Relaxed structures: Cmc21 Sr2Nb2O7(010) on Fd-3m Ge(110)

1 cell of Sr2Nb2O7(010) on 1 of Ge(110), with [100] along [1-10]; the film is strained by +1.0% and −1.0% in the plane and +0.1% along its normal. The learned potential PET-MAD placed the film on the substrate, for up to three pairs of terminations. DFT then relaxed up to 6 Å on each side of the interface, with the rest of the substrate held and the rest of the film rigid, and the same atoms of each slab alone.

The strained slab of Cmc21 Sr2Nb2O7(010) alone (8 Nb, 28 O and 8 Sr atoms), relaxed in r2SCAN+rVV10:
44
Lattice="4.0008 0 0 0 5.658 0 0 0 38.4" pbc="T T F"
O 3.999 2.259 6.846
O 3.999 5.104 7.238
Sr 1.999 0.902 7.511
Nb 4 3.539 8.133
O 1.998 3.36 8.495
O 3.998 1.607 9.536
O 3.999 4.412 10.084
Nb 3.998 0.474 10.992
Sr 1.998 3.292 11.127
O 1.998 0.371 11.207
O 4 1.93 12.312
O 3.997 4.765 12.751
O 1.997 3.199 13.842
Sr 1.996 0.489 13.916
Nb 3.995 3.341 14.084
O 3.996 1.581 14.984
O 3.997 4.451 15.532
O 1.997 0.48 16.573
Nb 3.996 0.686 16.858
O 3.997 2.192 17.867
Sr 1.997 3.729 18.038
O 3.998 5.143 18.28
O 1.998 2.31 20.118
Sr 3.997 0.894 20.361
O 1.996 5.015 20.526
Nb 1.996 3.511 21.539
O 3.997 3.311 21.824
O 1.994 1.629 22.869
O 1.997 4.413 23.413
Nb 1.996 0.513 24.314
Sr 3.997 3.316 24.479
O 3.998 0.373 24.553
O 2 1.93 25.651
O 1.996 4.765 26.09
O 3.999 3.202 27.194
Sr 0.001 0.473 27.275
Nb 2.009 3.313 27.415
O 1.996 1.581 28.316
O 1.998 4.428 28.878
O 3.999 0.554 29.912
Nb 2.004 0.741 30.273
Sr 0.001 3.757 30.871
O 2.002 2.305 31.169
O 2 5.109 31.553
